Relaxed crystal structures

AgPbBr3 (R3c), relaxed in r2SCAN+rVV10:
{"group": "R3c", "cell": {"a": 7.387, "c": 19.77}, "sites": [["Ag", "6a", 0, 0, 0], ["Pb", "6a", 0, 0, 0.1921], ["Br", "18b", 0.0086, 0.3746, 0.2585]]}

NaMgCl3 (R3c), relaxed in r2SCAN+rVV10:
{"group": "R3c", "cell": {"a": 6.633, "c": 17.245}, "sites": [["Na", "6a", 0, 0, 0], ["Mg", "6a", 0, 0, 0.2064], ["Cl", "18b", 0.057, 0.3408, 0.2832]]}

NaSnCl3 (R3c), relaxed in HSE06:
{"group": "R3c", "cell": {"a": 7.444, "c": 19.712}, "sites": [["Na", "6a", 0, 0, 0], ["Sn", "6a", 0, 0, 0.185], ["Cl", "18b", 0.0381, 0.4209, 0.2716]]}

NaGeBr3 (R3c), relaxed in PBEsol:
{"group": "R3c", "cell": {"a": 7.269, "c": 19.559}, "sites": [["Na", "6a", 0, 0, 0], ["Ge", "6a", 0, 0, 0.1859], ["Br", "18b", 0.0498, 0.3585, 0.276]]}

NaGeI3 (R3c), relaxed in r2SCAN+rVV10:
{"group": "R3c", "cell": {"a": 7.66, "c": 21.892}, "sites": [["Na", "6a", 0, 0, 0], ["Ge", "6a", 0, 0, 0.1683], ["I", "18b", 0.0334, 0.3472, 0.2671]]}

NaGeBr3 (R3c), relaxed in r2SCAN+rVV10:
{"group": "R3c", "cell": {"a": 7.233, "c": 20.609}, "sites": [["Na", "6a", 0, 0, 0], ["Ge", "6a", 0, 0, 0.1714], ["Br", "18b", 0.0382, 0.3699, 0.2694]]}

NaSnCl3 (Pna21), relaxed in r2SCAN+rVV10:
{"group": "Pna2_1", "cell": {"a": 7.806, "b": 6.769, "c": 9.79}, "sites": [["Na", "4a", 0.0003, 1.0039, 0.25], ["Sn", "4a", 0.9193, 0.5061, 0.0404], ["Cl", "4a", 0.3378, 0.1359, 0.2825], ["Cl", "4a", 0.1826, 0.6592, 0.172], ["Cl", "4a", 0.556, 0.3401, 0.9964]]}

NaSnCl3 (Pnma), relaxed in r2SCAN+rVV10:
{"group": "Pbnm", "cell": {"a": 6.73, "b": 7.785, "c": 9.727}, "sites": [["Na", "4b", 0.5, 0, 0], ["Sn", "4c", -0.0274, 0.0483, 0.25], ["Cl", "4c", 0.1705, 0.4341, 0.25], ["Cl", "8d", 0.6488, 0.3259, 0.0654]]}
